Relaxed surfaces of WZr2ZnO8 (I-42m)

Miller indices refer to the conventional cell with roughly a = 5.0 Å, c = 10.1 Å. A slab's termination, or an adsorbate's site, needn't be the most stable one. Unless it was free, the lattice is the bulk crystal's, which may come from another functional.

A (001) slab (16 O, 2 W, 2 Zn and 4 Zr atoms), relaxed in PBEsol with the first 10 atoms held:
24
Lattice="4.9997 0 0 0 4.9997 0 0 0 24.4765" pbc="T T F"
Zr 2.5 0 10.906
Zr 0 2.5 10.906
O 3.957 1.042 11.829
O 1.042 3.957 11.829
O 1.231 1.231 12.647
O 3.769 3.769 12.647
W 0 0 13.48
Zn 2.5 2.5 13.48
O 3.769 1.231 14.312
O 1.231 3.769 14.312
O 1.466 1.466 7.407
O 3.534 3.534 7.407
Zn 0 0 8.111
W 2.5 2.5 8.421
O 3.802 1.198 9.054
O 1.198 3.802 9.054
O 1.499 1.499 10.031
O 3.501 3.501 10.031
O 1.092 1.092 15.182
O 3.908 3.908 15.182
Zr 2.5 0 16.075
Zr 0 2.5 16.075
O 3.664 1.335 17.012
O 1.335 3.664 17.012

A (103) slab (64 O, 8 W, 8 Zn and 16 Zr atoms), relaxed in PBEsol with the first 30 atoms held:
96
Lattice="4.9997 0 0 0 18.1919 0 0 0 26.3805" pbc="T T F"
O 1.231 4.34 11.786
W 0 5.825 11.776
O 1.231 7.311 11.766
O 3.731 13.436 11.786
W 2.5 14.921 11.776
O 3.731 16.407 11.766
Zr 2.5 0.247 12.483
O 3.957 7.619 12.547
Zr 0 9.343 12.483
O 1.457 16.715 12.547
O 1.042 1.629 12.654
O 3.542 10.725 12.654
O 3.769 2.247 13.222
Zn 2.5 3.764 13.19
O 3.769 5.282 13.158
O 1.269 11.343 13.222
Zn 0 12.86 13.19
O 1.269 14.378 13.158
O 1.042 5.9 13.726
O 3.542 14.996 13.726
O 1.457 9.006 13.834
O 3.957 18.102 13.834
Zr 2.5 7.282 13.898
Zr 0 16.378 13.898
O 1.231 0.218 14.615
W 0 1.703 14.605
O 1.231 3.189 14.595
O 3.731 9.314 14.615
W 2.5 10.799 14.605
O 3.731 12.285 14.595
O 4.101 10.206 7.44
O 1.8 1.509 7.461
O 1.246 4.547 7.702
Zn 0.416 2.839 7.776
O 3.805 5.407 7.82
O 1.44 14.211 7.852
O 1.322 17.399 8.281
Zr 0.41 6.343 8.398
Zr 2.438 15.794 8.404
O 0.742 8.419 8.566
O 3.906 2.391 8.822
O 1.249 11.41 8.82
O 3.663 17.688 8.791
W 4.938 10.08 8.922
W 2.324 0.777 9.017
Zr 2.787 4.277 9.083
Zr 0.331 13.371 9.29
O 4.078 14.992 9.269
O 3.959 11.852 9.608
O 1.563 2.625 9.726
O 1.826 5.992 9.727
Zn 4.916 16.926 10.143
O 4.317 6.584 10.2
O 3.586 9.424 10.203
O 1.579 15.571 10.263
O 1.088 0.33 10.427
Zn 2.568 7.759 10.39
O 4.029 4.207 10.812
O 3.449 1.028 10.869
O 1.045 10.002 10.912
O 1.495 13.191 10.895
Zr 0.013 2.382 11.02
Zr 2.547 11.375 10.978
Zr 0.047 5.25 15.403
Zr 2.513 14.243 15.36
O 3.994 3.434 15.485
O 3.545 6.622 15.469
O 0.949 15.597 15.511
O 1.529 12.417 15.568
Zn 0.068 8.866 15.99
O 3.588 16.295 15.954
O 4.079 1.054 16.117
O 1.086 7.201 16.177
O 1.817 10.041 16.181
Zn 2.416 17.891 16.237
O 4.326 10.633 16.654
O 4.063 13.999 16.654
O 1.459 4.773 16.772
O 1.578 1.633 17.112
Zr 2.831 3.254 17.09
Zr 0.288 12.348 17.298
W 4.824 15.848 17.364
W 2.439 6.545 17.459
O 3.749 5.215 17.561
O 1.407 14.234 17.559
O 1.163 17.128 17.59
O 3.242 8.206 17.815
Zr 4.938 0.831 17.977
Zr 2.91 10.282 17.982
O 3.822 17.417 18.099
O 3.94 2.413 18.528
O 1.305 11.218 18.561
Zn 2.916 13.786 18.605
O 3.746 12.078 18.679
O 1.601 6.419 18.94
O 4.3 15.116 18.92

A (114) slab (40 O, 5 W, 5 Zn and 10 Zr atoms), relaxed in PBEsol with the first 17 atoms held:
60
Lattice="7.0706 0 0 3.5353 8.7457 0 0 0 24.3631" pbc="T T F"
Zr 1.768 0.086 10.621
Zr 5.303 0.086 10.621
W 3.535 3.029 11.661
Zn 7.071 3.029 11.661
O 7.071 5.667 11.783
O 3.535 1.132 12.013
O 7.071 1.088 12.045
O 3.535 5.193 12.128
O 1.795 3.519 12.334
O 5.276 3.519 12.334
O 5.009 7.946 12.408
O 9.132 7.946 12.408
Zr 5.303 5.973 12.702
Zr 8.838 5.973 12.702
Zn 3.535 0.171 13.742
W 7.071 0.171 13.742
O 3.535 2.809 13.863
O 3.535 8.477 6.193
O 7.071 2.611 7.449
O 3.535 3.014 7.538
W 7.071 0.725 7.578
Zn 3.535 0.195 7.803
O 7.071 7.072 7.763
O 1.833 0.968 7.881
O 5.237 0.968 7.881
O 5.636 5.075 8.132
O 8.505 5.075 8.132
Zr 1.868 3.155 8.574
Zr 5.203 3.155 8.574
W 7.071 5.821 9.019
O 7.071 0.029 9.43
O 7.071 3.868 9.804
O 7.071 8.538 9.808
O 3.535 4.047 9.923
Zn 3.535 6.01 9.915
O 5.313 6.693 10.132
O 8.828 6.693 10.132
O 2.115 2.1 10.297
O 4.956 2.1 10.297
O 7.071 7.027 14.039
O 3.535 7.022 14.226
O 7.071 2.114 14.347
O 5.647 5.056 14.453
O 8.494 5.056 14.453
O 1.633 0.281 14.732
O 5.438 0.281 14.732
Zr 1.869 3.157 15.066
Zr 5.201 3.157 15.066
W 7.071 5.925 15.661
Zn 3.535 6.022 15.871
O 3.535 4.168 15.979
O 7.071 4.221 16.277
O 5.618 6.749 16.44
O 8.523 6.749 16.44
O 1.848 2.072 16.685
O 5.223 2.072 16.685
Zr 1.789 0.156 16.913
Zr 5.282 0.156 16.913
O 3.535 8.489 17.628
O 7.071 8.708 17.776

A (105) slab (48 O, 6 W, 6 Zn and 12 Zr atoms), relaxed in PBEsol with the first 29 atoms held:
72
Lattice="4.9997 0 0 -2.4998 13.5175 0 0 0 26.9957" pbc="T T F"
O -1.231 9.364 11.308
O -1.042 6.951 11.417
Zn 2.5 10.854 11.594
O 1.457 1.241 11.771
O -1.231 12.345 11.881
Zr 2.5 2.94 12.07
O 1.231 7.088 12.245
O 1.042 4.255 12.527
W 0 8.543 12.546
O 1.042 12.831 12.565
O 1.231 9.998 12.847
Zr 0 0.628 13.022
O 3.769 4.741 13.211
O 3.957 2.328 13.321
Zn 2.5 6.231 13.498
O -1.042 10.135 13.675
O -1.231 7.722 13.784
Zr 0 11.834 13.974
O 1.231 2.465 14.149
W 0 3.92 14.45
O -1.457 13.15 14.431
O 1.042 8.208 14.469
O 1.231 5.375 14.751
Zr 2.5 9.523 14.926
O 3.769 0.118 15.115
O 1.457 11.222 15.224
Zn 2.5 1.608 15.402
O 3.957 5.512 15.579
O 3.769 3.099 15.688
O 1.825 4.686 7.337
O 1.214 10.672 7.872
O 3.667 2.974 8.307
O -1.346 8.636 8.631
Zr 2.087 12.24 8.644
O 3.095 0 8.773
W 2.623 4.352 8.805
O 3.86 5.748 9.138
Zr -0.012 9.941 9.247
O 0.805 0.436 9.526
O -1.207 11.546 9.451
Zn -0.174 2.176 9.609
O 1.494 6.002 9.728
O 1.318 3.467 9.979
Zr 2.734 7.576 9.985
O 1.131 11.699 10.353
O 1.126 8.831 10.507
W -0.209 13.364 10.499
O 3.735 3.821 10.804
O 3.623 1.159 10.922
Zr 0.098 5.311 10.939
Zr 0.044 7.152 15.736
O -1.432 11.133 16.098
O 3.374 8.247 16.351
W 2.283 12.629 16.41
O 1.116 0.745 16.636
O 1.174 3.562 16.577
Zr 2.674 4.815 16.913
O 1.06 8.997 17.122
O 1.235 6.383 17.298
Zn -0.287 10.47 17.502
O 0.83 12.038 17.493
O 3.802 0.868 17.553
Zr -0.054 2.498 17.723
W 2.413 8.18 18.159
O -1.834 12.38 18.183
Zr 2.059 0.219 18.325
O 3.714 3.926 18.342
O 3.449 6.564 18.297
O -1.489 9.431 18.745
Zn 0.149 6.587 18.948
O 1.173 1.789 19.125
O 1.404 7.789 19.633
